Relaxed structures from a DFT study of these cases:
- (cyclopentadienyl)tris(dimethylamido)hafnium adsorbed on amorphous Si3N4 with 4.3 F and 4.3 NH per nm²
- the reaction HfCp(NMe2)3 → Hf(C5H5)(NMe2)2* + NMe2* (opening one of the surface's Si-N bonds; HfCp(NMe2)3 = (cyclopentadienyl)tris(dimethylamido)hafnium) on amorphous Si3N4 with 4.3 F and 4.3 NH per nm²
- the reaction N-H* + HfCp(NMe2)3 → N-Hf(C5H5)(NMe2)2* + HNMe2 (HfCp(NMe2)3 = (cyclopentadienyl)tris(dimethylamido)hafnium) on amorphous Si3N4 with 4.3 F and 4.3 NH per nm²
- the reaction F* + HfCp(NMe2)3 → NMe2* + Hf(C5H5)F(NMe2)2 (HfCp(NMe2)3 = (cyclopentadienyl)tris(dimethylamido)hafnium) on amorphous Si3N4 with 4.3 F and 4.3 NH per nm²

They can include metastable forms and reference structures, such as a clean host or a free molecule. Learned potentials proposed many of the starting structures, and made any amorphous part.

A slab (C9F5H34HfN43Si31), relaxed in r2SCAN+rVV10 with the first 39 atoms held:
123
Lattice="10.7284 0 0 0.5929 10.8538 0 0 0 30" pbc="T T F"
H 2.188 4.547 6
H 5.754 2.33 6.18
H 10.494 4.26 6.169
H 3.997 7.335 6.398
H 6.981 8.052 6.418
H 3.483 2.948 6.589
H 6.258 10.457 6.727
H 5.228 4.858 6.786
Si 1.007 4.578 6.898
H 1.956 8.568 7.009
H 10.335 1.802 7.178
N 3.734 6.919 7.282
Si 5.192 1.868 7.478
N 3.711 2.662 7.536
N 8.811 6.255 7.483
H 2.967 10.382 7.474
N 5.474 0.144 7.553
H 8.732 0.884 7.606
H 11.187 8.916 7.608
N 0.959 6.191 7.706
Si 7.428 7.49 7.714
N 8.138 0.096 7.828
Si 4.791 5.75 7.882
Si 2.231 7.385 7.867
N 10.335 8.554 8.019
N 1.193 3.546 8.276
Si 10.277 6.88 8.401
N 3.258 10.443 8.433
Si 10.619 2.415 8.501
N 6.178 6.616 8.522
Si 6.696 0.455 8.708
N 6.376 2.136 8.84
Si 2.89 3.427 8.774
Si 9.291 9.658 8.783
Si 8.696 4.95 8.914
N 7.897 8.588 8.904
N 9.094 3.269 8.985
N 3.942 4.813 9.137
N 2.371 7.853 9.543
Si 2.261 0.801 9.611
N 0.541 1.143 9.58
Si 3.469 9.27 9.649
Si 7.492 3.036 9.816
N 9.792 5.961 9.789
N 7.271 4.746 9.89
N 3.094 2.267 9.989
N 4.967 8.633 10.012
Si 6.621 8.926 10.02
Si 6.408 6.204 10.214
N 7.116 10.533 10.345
N 9.684 10.478 10.317
Si 3.922 5.094 10.826
N 3.405 10.579 10.806
Si 10.57 0.205 10.931
Si 1.967 7.099 11.113
N 7.006 7.61 11.101
N 5.004 6.287 11.243
N 2.297 5.348 11.277
N 7.771 2.447 11.422
Si 10.028 5.756 11.452
Si 8.445 10.301 11.496
Si 3.653 2.448 11.615
N 4.647 3.794 11.637
N 11.105 7.056 11.73
Si 4.702 7.951 11.65
N 1.021 9.677 11.735
N 10.49 4.11 11.827
N 4.718 1.251 12.22
Si 9.413 2.744 12.218
N 3.033 7.992 12.163
N 10.451 1.355 12.268
Si 1.43 4.24 12.313
N 8.965 8.844 12.34
Si 4.291 10.708 12.288
Si 10.651 8.571 12.413
Si 6.43 1.716 12.462
N 2.197 2.709 12.53
N 8.712 6.022 12.523
Si 7.936 7.511 12.499
H 4.98 4.082 12.551
N 5.179 9.285 12.675
N 7.275 0.295 12.865
H 6.096 9.464 13.057
Si 1.251 1.414 13.19
Si 2.192 9.235 13.189
N 2.278 0.024 13.336
H 8.542 5.345 13.252
F 6.32 2.711 13.705
F 8.962 3.047 13.723
H 7.646 0.088 13.78
F 1.422 4.914 13.77
F 7.082 7.591 13.852
N 0.677 8.657 13.949
H 3.195 6.604 14.42
H 4.757 7.448 14.425
F 0.817 1.887 14.645
C 3.803 7.339 14.946
N 3.103 8.636 15.015
H 9.438 0.107 15.109
H 10.318 5.8 15.11
H 4.907 9.736 15.222
C 3.953 9.595 15.74
H 3.457 10.56 15.817
Hf 1.098 8.488 15.862
C 10.678 6.244 16.024
H 4.017 6.966 15.955
C 9.65 0.292 16.165
H 2.005 5.424 16.158
H 9.895 1.354 16.264
C 1.237 6.056 16.574
N 0.613 10.304 16.604
H 8.736 0.099 16.75
H 8.961 7.489 16.71
H 4.177 9.218 16.748
C 9.969 7.131 16.871
C 1.323 6.825 17.763
H 0.931 0.836 17.901
C 1.087 10.682 17.918
C 10.812 7.479 17.953
H 1.872 9.999 18.266
H 2.179 6.881 18.422
H 11.013 10.677 18.672
H 10.56 8.149 18.762

A slab (C9F5H34HfN43Si31), relaxed in r2SCAN+rVV10 with the first 39 atoms held:
123
Lattice="10.7284 0 0 0.5929 10.8538 0 0 0 30" pbc="T T F"
H 2.188 4.547 6
H 5.754 2.33 6.18
H 10.494 4.26 6.169
H 3.997 7.335 6.398
H 6.981 8.052 6.418
H 3.483 2.948 6.589
H 6.258 10.457 6.727
H 5.228 4.858 6.786
Si 1.007 4.578 6.898
H 1.956 8.568 7.009
H 10.335 1.802 7.178
N 3.734 6.919 7.282
Si 5.192 1.868 7.478
N 3.711 2.662 7.536
N 8.811 6.255 7.483
H 2.967 10.382 7.474
N 5.474 0.144 7.553
H 8.732 0.884 7.606
H 11.187 8.916 7.608
N 0.959 6.191 7.706
Si 7.428 7.49 7.714
N 8.138 0.096 7.828
Si 4.791 5.75 7.882
Si 2.231 7.385 7.867
N 10.335 8.554 8.019
N 1.193 3.546 8.276
Si 10.277 6.88 8.401
N 3.258 10.443 8.433
Si 10.619 2.415 8.501
N 6.178 6.616 8.522
Si 6.696 0.455 8.708
N 6.376 2.136 8.84
Si 2.89 3.427 8.774
Si 9.291 9.658 8.783
Si 8.696 4.95 8.914
N 7.897 8.588 8.904
N 9.094 3.269 8.985
N 3.942 4.813 9.137
N 2.371 7.853 9.543
Si 2.268 0.8 9.615
N 0.544 1.144 9.564
Si 3.477 9.265 9.641
Si 7.496 3.032 9.817
N 9.798 5.954 9.791
N 7.269 4.739 9.885
N 3.096 2.266 9.994
N 4.975 8.643 10.038
Si 6.636 8.916 10.037
Si 6.418 6.199 10.213
N 7.102 10.53 10.346
N 9.643 10.518 10.313
Si 3.922 5.099 10.826
N 3.425 10.571 10.809
Si 10.532 0.245 10.891
Si 1.947 7.077 11.112
N 7.058 7.579 11.067
N 5.006 6.294 11.243
N 2.292 5.342 11.272
N 7.786 2.446 11.423
Si 10.016 5.752 11.462
Si 8.426 10.331 11.514
Si 3.664 2.451 11.621
N 4.646 3.803 11.638
Si 4.673 7.945 11.644
N 0.968 9.664 11.596
N 11.089 7.057 11.748
N 10.495 4.109 11.843
N 4.744 1.263 12.225
Si 9.424 2.735 12.238
N 3.015 7.994 12.157
N 10.479 1.348 12.262
Si 1.437 4.236 12.329
Si 4.36 10.704 12.272
Si 10.634 8.573 12.45
N 8.948 8.863 12.378
Si 6.461 1.746 12.487
N 2.21 2.7 12.541
H 4.986 4.09 12.549
N 8.699 6.021 12.53
Si 7.918 7.513 12.503
N 5.264 9.271 12.627
N 7.383 0.388 12.894
Si 2.103 9.35 12.889
Si 1.276 1.401 13.201
H 8.561 5.369 13.289
N 2.912 10.839 13.317
H 5.451 9.112 13.611
F 6.306 2.778 13.691
F 8.977 3.037 13.738
F 1.458 4.909 13.779
F 7.039 7.559 13.842
H 7.913 10.72 13.755
N 0.828 8.757 13.894
F 0.837 1.841 14.656
H 10.278 5.956 14.74
H 9.38 0.087 15.039
H 4.752 7.567 15.095
H 3.341 6.535 15.326
C 10.424 6.375 15.722
H 4.686 9.881 15.729
C 3.922 7.34 15.781
Hf 1.054 8.525 15.92
H 8.683 7.747 15.967
N 3.099 8.513 16.012
C 9.52 0.275 16.106
H 9.707 1.348 16.223
H 1.582 5.396 16.361
C 9.591 7.319 16.369
C 3.9 9.635 16.462
H 8.578 0.041 16.631
C 0.784 6.09 16.573
N 11.217 10.341 16.616
H 3.285 10.527 16.58
H 4.374 6.961 16.709
H 4.407 9.421 17.415
C 10.163 7.613 17.629
C 0.626 6.86 17.754
C 0.802 10.679 17.988
H 0.605 0.848 18.063
H 9.768 8.305 18.358
H 1.566 10.006 18.395
H 1.296 6.864 18.602
H 10.648 10.616 18.645

A slab (C2F4H24N42Si31), relaxed in r2SCAN+rVV10 with the first 39 atoms held:
103
Lattice="10.7284 0 0 0.5929 10.8538 0 0 0 30" pbc="T T F"
H 2.188 4.547 6
H 5.754 2.33 6.18
H 10.494 4.26 6.169
H 3.997 7.335 6.398
H 6.981 8.052 6.418
H 3.483 2.948 6.589
H 6.258 10.457 6.727
H 5.228 4.858 6.786
Si 1.007 4.578 6.898
H 1.956 8.568 7.009
H 10.335 1.802 7.178
N 3.734 6.919 7.282
Si 5.192 1.868 7.478
N 3.711 2.662 7.536
N 8.811 6.255 7.483
H 2.967 10.382 7.474
N 5.474 0.144 7.553
H 8.732 0.884 7.606
H 11.187 8.916 7.608
N 0.959 6.191 7.706
Si 7.428 7.49 7.714
N 8.138 0.096 7.828
Si 4.791 5.75 7.882
Si 2.231 7.385 7.867
N 10.335 8.554 8.019
N 1.193 3.546 8.276
Si 10.277 6.88 8.401
N 3.258 10.443 8.433
Si 10.619 2.415 8.501
N 6.178 6.616 8.522
Si 6.696 0.455 8.708
N 6.376 2.136 8.84
Si 2.89 3.427 8.774
Si 9.291 9.658 8.783
Si 8.696 4.95 8.914
N 7.897 8.588 8.904
N 9.094 3.269 8.985
N 3.942 4.813 9.137
N 2.371 7.853 9.543
Si 2.265 0.8 9.618
N 0.542 1.142 9.565
Si 3.482 9.263 9.636
Si 7.495 3.032 9.815
N 9.795 5.959 9.792
N 7.27 4.738 9.884
N 3.084 2.27 10.003
N 4.981 8.641 10.03
Si 6.641 8.916 10.037
Si 6.42 6.197 10.211
N 7.105 10.53 10.346
N 9.646 10.514 10.314
Si 3.922 5.095 10.827
N 3.425 10.565 10.807
Si 10.524 0.265 10.901
Si 1.956 7.071 11.111
N 7.06 7.576 11.067
N 5.008 6.292 11.239
N 2.296 5.34 11.285
N 7.783 2.443 11.416
Si 10.02 5.755 11.46
Si 8.428 10.335 11.514
Si 3.654 2.454 11.634
N 4.646 3.801 11.639
Si 4.685 7.944 11.634
N 0.959 9.687 11.626
N 11.096 7.062 11.743
N 10.498 4.114 11.834
N 3.025 7.997 12.149
N 4.747 1.265 12.218
Si 9.422 2.752 12.235
N 10.466 1.362 12.265
Si 4.37 10.706 12.266
Si 1.43 4.239 12.353
Si 10.636 8.574 12.439
N 8.951 8.865 12.379
Si 6.46 1.75 12.48
H 4.991 4.09 12.547
N 8.711 6.028 12.537
Si 7.92 7.513 12.505
N 2.215 2.709 12.577
N 5.279 9.27 12.615
N 7.385 0.394 12.895
Si 2.132 9.371 12.862
Si 1.251 1.421 13.261
H 8.626 5.4 13.325
N 2.94 10.839 13.316
H 5.481 9.112 13.595
F 6.296 2.775 13.69
F 8.926 3.094 13.712
H 7.891 10.711 13.745
F 1.412 4.951 13.786
F 7.036 7.562 13.839
N 0.859 8.788 13.883
H 0.971 8.077 14.591
H 9.667 0.791 14.737
N 0.732 1.882 14.808
H 2.517 2.908 15.235
C 10.352 1.212 15.471
C 1.707 2.399 15.756
H 10.707 0.396 16.115
H 9.799 1.928 16.086
H 2.136 1.599 16.375
H 1.227 3.125 16.42

A molecule (C9FH17HfN2), relaxed in r2SCAN+rVV10:
30
C9FH17HfN2
F -1.636 0.295 -1.99
Hf -0.464 -0.164 -0.524
C 0.862 -2.257 -0.247
C 0.141 -2.112 0.961
C -1.237 -2.283 0.673
C -1.369 -2.524 -0.708
C -0.075 -2.498 -1.282
H 1.932 -2.177 -0.363
H 0.57 -1.903 1.929
H -2.047 -2.216 1.384
H -2.295 -2.656 -1.247
H 0.156 -2.636 -2.329
C -1.395 0.599 2.504
N -1.091 0.832 1.115
C -1.388 2.209 0.734
H -2.457 0.782 2.722
H -1.163 -0.427 2.786
H -0.814 1.267 3.156
H -1.165 2.385 -0.325
H -2.447 2.452 0.89
H -0.786 2.923 1.313
C 2.103 1.639 -0.155
N 1.238 0.839 -0.99
C 1.831 0.567 -2.283
H 2.332 2.606 -0.627
H 1.628 1.835 0.807
H 3.065 1.14 0.037
H 1.154 -0.027 -2.907
H 2.78 0.016 -2.199
H 2.036 1.496 -2.834

A slab (C11F5H41HfN44Si31), relaxed in r2SCAN+rVV10 with the first 39 atoms held:
133
Lattice="10.7284 0 0 0.5929 10.8538 0 0 0 30" pbc="T T F"
H 2.188 4.547 6
H 5.754 2.33 6.18
H 10.494 4.26 6.169
H 3.997 7.335 6.398
H 6.981 8.052 6.418
H 3.483 2.948 6.589
H 6.258 10.457 6.727
H 5.228 4.858 6.786
Si 1.007 4.578 6.898
H 1.956 8.568 7.009
H 10.335 1.802 7.178
N 3.734 6.919 7.282
Si 5.192 1.868 7.478
N 3.711 2.662 7.536
N 8.811 6.255 7.483
H 2.967 10.382 7.474
N 5.474 0.144 7.553
H 8.732 0.884 7.606
H 11.187 8.916 7.608
N 0.959 6.191 7.706
Si 7.428 7.49 7.714
N 8.138 0.096 7.828
Si 4.791 5.75 7.882
Si 2.231 7.385 7.867
N 10.335 8.554 8.019
N 1.193 3.546 8.276
Si 10.277 6.88 8.401
N 3.258 10.443 8.433
Si 10.619 2.415 8.501
N 6.178 6.616 8.522
Si 6.696 0.455 8.708
N 6.376 2.136 8.84
Si 2.89 3.427 8.774
Si 9.291 9.658 8.783
Si 8.696 4.95 8.914
N 7.897 8.588 8.904
N 9.094 3.269 8.985
N 3.942 4.813 9.137
N 2.371 7.853 9.543
Si 2.245 0.798 9.615
N 0.527 1.131 9.594
Si 3.471 9.271 9.646
Si 7.492 3.038 9.815
N 9.79 5.957 9.779
N 7.27 4.747 9.886
N 3.084 2.264 9.99
N 4.971 8.644 10.019
Si 6.627 8.927 10.026
Si 6.414 6.208 10.213
N 9.712 10.42 10.348
N 7.137 10.532 10.351
Si 3.929 5.103 10.825
N 3.365 10.565 10.813
Si 10.57 0.205 10.987
Si 1.97 7.102 11.107
N 7.031 7.606 11.088
N 5.008 6.3 11.242
N 2.304 5.361 11.274
N 7.775 2.448 11.414
Si 10.019 5.756 11.435
Si 8.453 10.28 11.521
Si 3.657 2.462 11.61
N 4.66 3.801 11.624
N 11.094 7.065 11.682
Si 4.681 7.958 11.655
N 10.496 4.126 11.818
N 0.964 9.727 11.955
N 4.715 1.252 12.198
Si 9.409 2.772 12.214
N 3.018 8.002 12.162
N 10.46 1.4 12.273
Si 1.432 4.27 12.316
Si 4.274 10.719 12.288
N 8.954 8.829 12.41
Si 6.431 1.714 12.452
N 2.213 2.752 12.537
H 4.993 4.083 12.54
N 8.7 6.006 12.507
Si 7.916 7.49 12.508
Si 10.634 8.52 12.467
N 5.164 9.291 12.668
N 7.287 0.305 12.868
H 6.044 9.435 13.139
Si 1.267 1.459 13.188
N 2.275 0.07 13.332
H 8.593 5.353 13.271
Si 2.219 9.224 13.282
F 6.311 2.714 13.686
F 8.953 3.084 13.713
H 7.613 0.102 13.802
F 1.395 4.981 13.758
F 7.029 7.545 13.839
N 0.74 8.336 13.996
H 1.007 7.354 14.101
H 9.798 0.29 14.486
H 4.485 7.434 14.51
F 0.821 1.95 14.638
H 2.871 6.72 14.626
H 10.102 6.423 14.704
N 2.956 8.827 15.007
C 3.538 7.465 15.06
H 8.701 9.131 15.072
H 4.84 9.832 15.077
C 10.212 10.729 15.467
C 9.97 6.149 15.746
C 3.917 9.737 15.657
H 10.147 5.068 15.824
C 9.291 9.698 15.779
H 3.485 10.729 15.779
H 8.913 6.329 16.008
H 3.745 7.183 16.09
Hf 0.867 8.77 16.27
N 10.866 6.886 16.623
H 4.171 9.339 16.64
C 10.236 0.288 16.671
H 0.24 1.074 16.761
C 9.334 9.476 17.169
H 8.765 8.734 17.709
C 10.291 10.356 17.72
H 2.568 6.717 17.784
N 2.093 8.77 17.949
C 10.64 6.404 17.981
H 10.97 5.361 18.084
H 9.568 6.425 18.231
H 3.936 7.751 18.253
C 2.849 7.6 18.358
H 2.029 10.813 18.493
H 0.438 7.012 18.713
C 2.478 9.873 18.807
H 3.569 10.018 18.801
H 10.557 10.415 18.763
H 2.67 7.375 19.422
H 2.193 9.688 19.855
